Relaxed surfaces of Pd5S2 (C2/c)

Miller indices refer to the conventional cell with roughly a = 13.7 Å, b = 5.8 Å, c = 5.5 Å, beta = 97.5°. A slab's termination, or an adsorbate's site, needn't be the most stable one. Unless it was free, the lattice is the bulk crystal's, which may come from another functional.

A (001) slab (20 Pd and 8 S atoms), relaxed in r2SCAN with the first 10 atoms held:
28
Lattice="5.8278 0 0 -2.9139 6.7462 0 0 0 24.489" pbc="T T F"
S -1.071 2.709 10.659
Pd 0.336 6.554 10.908
Pd 2.578 2.606 11.673
S -1.843 6.451 11.922
Pd 5.029 1.408 12.647
Pd -0.776 4.359 12.567
Pd 2.138 5.203 12.728
S 1.071 3.111 13.373
Pd 2.578 0.21 13.622
Pd 3.25 3.008 14.387
S 1.467 1.237 7.457
S 1.299 4.699 7.545
Pd 3.474 4.128 7.591
Pd 2.472 6.685 8.037
Pd -0.069 2.818 8.129
Pd -0.429 6.026 8.132
Pd 3.181 1.859 8.988
Pd 1.397 4.351 9.828
Pd -1.867 4.931 10.131
Pd 0.687 1.127 10.225
S 4.697 0.061 14.777
Pd 0.828 4.71 15.349
Pd 0.409 1.847 15.417
Pd -2.085 5.698 15.438
S -1.13 3.729 16.081
Pd 3.029 0.519 16.315
Pd 2.724 3.127 17.064
S 1.311 1.407 17.518

A (001) slab (20 Pd and 8 S atoms), relaxed in r2SCAN with the first 14 atoms held:
28
Lattice="5.8278 0 0 -2.9139 6.7462 0 0 0 24.489" pbc="T T F"
S 1.467 1.237 6.207
Pd 3.474 4.128 6.341
S 1.299 4.699 6.295
Pd 2.472 6.685 6.787
Pd -0.069 2.818 6.879
Pd -0.429 6.026 6.882
Pd 3.181 1.859 7.738
Pd 1.397 4.351 8.578
Pd -1.867 4.931 8.881
Pd 0.687 1.127 8.975
S -1.071 2.709 9.409
Pd 0.336 6.554 9.658
Pd 2.578 2.606 10.423
S -1.843 6.451 10.672
Pd 2.1 5.28 11.388
Pd 5.063 1.473 11.526
Pd -0.87 4.418 11.45
S 1.054 3.182 12.006
Pd 2.567 0.343 12.301
Pd 3.013 3.269 13.258
S 4.591 0.305 13.606
Pd 0.305 2.128 14.196
Pd 0.733 4.994 14.176
Pd -2.164 5.974 14.172
S -1.234 3.993 14.818
Pd 2.882 0.86 15.049
Pd 2.668 3.441 15.941
S 1.2 1.762 16.297

A (001) slab with CO added as an adsorbate (1 C, 1 O, 40 Pd and 16 S atoms), relaxed in r2SCAN with the first 28 atoms held:
58
Lattice="2.9139 6.7462 0 -8.7417 6.7462 0 0 0 24.489" pbc="T T F"
S -7.275 7.984 6.207
S -1.447 7.984 6.207
Pd -2.354 4.128 6.341
S -4.529 4.699 6.295
S 1.299 4.699 6.295
Pd -5.268 10.874 6.341
Pd -3.356 6.685 6.787
Pd 2.472 6.685 6.787
Pd -0.069 2.818 6.879
Pd -6.257 6.026 6.882
Pd -0.429 6.026 6.882
Pd -2.983 9.564 6.879
Pd -5.561 8.605 7.738
Pd 0.267 8.605 7.738
Pd -4.431 4.351 8.578
Pd 1.397 4.351 8.578
Pd -1.867 4.931 8.881
Pd -4.781 11.677 8.881
Pd -8.055 7.873 8.975
Pd -2.227 7.873 8.975
S -1.071 2.709 9.409
S -3.985 9.455 9.409
Pd -5.492 6.554 9.658
Pd 0.336 6.554 9.658
Pd -3.25 2.606 10.423
Pd -6.164 9.352 10.423
S -7.671 6.451 10.672
S -1.843 6.451 10.672
Pd -0.841 4.41 11.419
Pd -3.73 5.262 11.402
Pd 2.121 5.283 11.418
Pd -0.757 1.453 11.495
Pd -3.713 8.175 11.472
Pd -3.754 11.166 11.458
S 1.09 3.197 12.042
S -1.851 9.887 12.054
Pd -6.261 7.13 12.312
Pd -0.36 7.081 12.297
Pd -2.75 3.22 13.229
Pd -5.652 10.03 13.353
S -4.082 6.876 13.457
S 1.677 7.042 13.573
Pd 0.521 2.062 14.101
Pd -5.163 4.855 14.093
Pd 0.754 4.969 14.125
Pd -2.144 5.9 14.202
Pd -5.079 12.756 14.31
Pd -3.036 8.797 14.402
S -1.176 3.913 14.816
Pd -5.66 7.512 14.981
Pd -0.051 7.578 15.008
S -4.218 10.754 15.01
Pd -3.174 3.41 15.864
Pd -6.212 9.995 16.09
S -7.53 8.057 16.183
S -1.696 8.466 16.277
C -6.516 10.84 17.778
O -6.704 11.329 18.786

A (001) slab with CO added as an adsorbate (1 C, 1 O, 40 Pd and 16 S atoms), relaxed in r2SCAN with the first 28 atoms held:
58
Lattice="2.9139 6.7462 0 -8.7417 6.7462 0 0 0 24.489" pbc="T T F"
S -7.43 8.153 5.721
S -1.603 8.153 5.721
Pd -3.104 3.127 6.175
Pd -6.017 9.873 6.175
Pd -5.713 7.266 6.924
Pd 0.115 7.266 6.924
S -1.13 3.729 7.158
S -4.044 10.476 7.158
Pd 0.409 1.847 7.822
Pd -2.085 5.698 7.801
Pd -2.505 8.593 7.822
Pd -4.999 12.444 7.801
Pd -5 4.71 7.89
Pd 0.828 4.71 7.89
S -4.044 6.807 8.462
S 1.783 6.807 8.462
Pd -2.578 3.008 8.852
Pd -5.492 9.754 8.852
Pd -6.164 6.956 9.617
Pd -0.336 6.956 9.617
S 1.071 3.111 9.866
S -1.843 9.857 9.866
Pd -3.69 5.203 10.511
Pd 2.138 5.203 10.511
Pd -0.799 1.408 10.592
Pd -3.713 8.154 10.592
Pd -0.776 4.359 10.672
Pd -3.69 11.105 10.672
S -7.616 6.369 11.29
S -1.785 6.282 11.353
Pd -6.148 9.31 11.526
Pd -0.761 8.934 11.584
Pd -5.546 6.511 12.386
Pd 0.289 6.467 12.46
S -1.741 2.071 12.83
S -4.158 9.259 12.807
Pd -2.309 4.358 12.901
Pd -8.17 7.785 13.022
Pd -5.117 11.601 13.035
Pd -2.898 7.191 13.135
Pd -2.285 10.567 13.242
Pd 1.094 4.045 13.367
Pd -5.796 8.586 14.328
Pd -0.51 8.386 14.435
Pd -0.801 2.816 14.873
Pd 1.859 6.507 14.889
Pd -1.241 5.775 15.038
Pd -6.545 5.91 15.051
Pd -3.41 4.19 15.347
S -7.845 7.852 15.42
S 0.672 4.616 15.536
Pd -3.874 6.943 15.685
Pd -5.736 10.877 15.718
Pd -3.167 9.788 15.845
S -1.833 7.795 16.19
S -5.046 5.108 16.529
C -4.776 9.805 17.085
O -5.017 9.449 18.16

A (001) slab (40 Pd and 16 S atoms), relaxed in r2SCAN with the first 28 atoms held:
56
Lattice="2.9139 6.7462 0 -8.7417 6.7462 0 0 0 24.489" pbc="T T F"
S -7.275 7.984 6.207
S -1.447 7.984 6.207
Pd -2.354 4.128 6.341
S -4.529 4.699 6.295
S 1.299 4.699 6.295
Pd -5.268 10.874 6.341
Pd -3.356 6.685 6.787
Pd 2.472 6.685 6.787
Pd -0.069 2.818 6.879
Pd -6.257 6.026 6.882
Pd -0.429 6.026 6.882
Pd -2.983 9.564 6.879
Pd -5.561 8.605 7.738
Pd 0.267 8.605 7.738
Pd -4.431 4.351 8.578
Pd 1.397 4.351 8.578
Pd -1.867 4.931 8.881
Pd -4.781 11.677 8.881
Pd -8.055 7.873 8.975
Pd -2.227 7.873 8.975
S -1.071 2.709 9.409
S -3.985 9.455 9.409
Pd -5.492 6.554 9.658
Pd 0.336 6.554 9.658
Pd -3.25 2.606 10.423
Pd -6.164 9.352 10.423
S -7.671 6.451 10.672
S -1.843 6.451 10.672
Pd -3.727 5.282 11.393
Pd 2.099 5.28 11.39
Pd -0.77 1.468 11.519
Pd -0.866 4.419 11.451
Pd -3.685 8.221 11.522
Pd -3.783 11.167 11.455
S 1.054 3.177 12.008
S -1.858 9.925 12.008
Pd -6.182 7.091 12.303
Pd -0.355 7.091 12.304
Pd -2.812 3.267 13.259
Pd -5.727 10.013 13.261
S -4.141 7.036 13.595
S 1.69 7.036 13.592
Pd 0.318 2.113 14.196
Pd -5.093 4.983 14.178
Pd 0.737 4.981 14.164
Pd -2.156 5.962 14.177
Pd -2.596 8.854 14.188
Pd -5.07 12.709 14.18
S -1.226 3.979 14.821
S -4.141 10.723 14.819
Pd -5.844 7.593 15.046
Pd -0.015 7.59 15.042
Pd -3.149 3.417 15.942
Pd -6.06 10.165 15.946
S -7.53 8.487 16.297
S -1.702 8.483 16.289
